Relaxed crystal structures

KGe2VO6 (C2/c), relaxed in r2SCAN+U:
{"group": "C2/c", "cell": {"a": 10.083, "b": 9.25, "c": 5.552, "beta": 104.97}, "sites": [["K", "4e", 0, 0.3057, 0.25], ["V", "4e", 0, 0.9102, 0.25], ["Ge", "8f", 0.2865, 0.0933, 0.2024], ["O", "8f", 0.1077, 0.0659, 0.1245], ["O", "8f", 0.356, 0.2636, 0.2706], ["O", "8f", 0.3544, 0.0124, -0.0263]]}

NaSn2VO6 (P21/c), relaxed in r2SCAN+U:
{"group": "P2_1/c", "cell": {"a": 11.27, "b": 8.775, "c": 5.422, "beta": 104.54}, "sites": [["Na", "4e", 0.2395, 0.0765, 0.3559], ["Sn", "4e", 0.0129, 0.1439, 0.8149], ["Sn", "4e", 0.5021, 0.1357, 0.8128], ["V", "4e", 0.2341, 0.6677, 0.3523], ["O", "4e", 0.1101, 0.2134, 0.5723], ["O", "4e", 0.096, 0.5535, 0.4368], ["O", "4e", 0.1425, 0.6514, 0.9612], ["O", "4e", 0.3234, 0.6768, 0.7057], ["O", "4e", 0.3863, 0.5279, 0.3593], ["O", "4e", 0.4365, 0.176, 0.4421]]}

NaYSn2O6 (P21/c), no spin, relaxed in r2SCAN+U:
{"group": "P2_1/c", "cell": {"a": 10.903, "b": 9.9, "c": 6.043, "beta": 107.73}, "sites": [["Na", "4e", 0.2408, 0.0243, 0.2829], ["Sn", "4e", 0.0538, 0.1617, 0.7332], ["Sn", "4e", 0.4556, 0.1572, 0.7203], ["Y", "4e", 0.2475, 0.6533, 0.2816], ["O", "4e", 0.1124, 0.1881, 0.4567], ["O", "4e", 0.1293, 0.5013, 0.3839], ["O", "4e", 0.134, 0.6718, 0.8942], ["O", "4e", 0.3569, 0.6704, 0.6668], ["O", "4e", 0.386, 0.5221, 0.1969], ["O", "4e", 0.3799, 0.2212, 0.3993]]}

LiGe2VO6 (C2/c), relaxed in r2SCAN+U:
{"group": "C2/c", "cell": {"a": 10.161, "b": 8.605, "c": 5.538, "beta": 110.16}, "sites": [["Li", "4e", 0, 0.2747, 0.25], ["V", "4e", 0, 0.9105, 0.25], ["Ge", "8f", 0.2889, 0.0949, 0.2614], ["O", "8f", 0.1053, 0.0943, 0.1498], ["O", "8f", 0.3639, 0.2766, 0.3053], ["O", "8f", 0.3596, -0.0257, 0.0807]]}

LiSn2VO6 (P21/c), relaxed in r2SCAN+U:
{"group": "P2_1/c", "cell": {"a": 12.015, "b": 7.587, "c": 5.486, "beta": 103.82}, "sites": [["Li", "4e", 0.2448, 0.0382, 0.326], ["Sn", "4e", -0.0156, 0.1019, 0.7436], ["Sn", "4e", 0.5132, 0.1027, 0.7623], ["V", "4e", 0.2449, 0.6506, 0.3753], ["O", "4e", 0.0413, 0.1601, 0.4226], ["O", "4e", 0.1167, 0.513, 0.4953], ["O", "4e", 0.1716, 0.6393, 0.9868], ["O", "4e", 0.3254, 0.6577, 0.7418], ["O", "4e", 0.3847, 0.5079, 0.3836], ["O", "4e", 0.4575, 0.1561, 0.387]]}
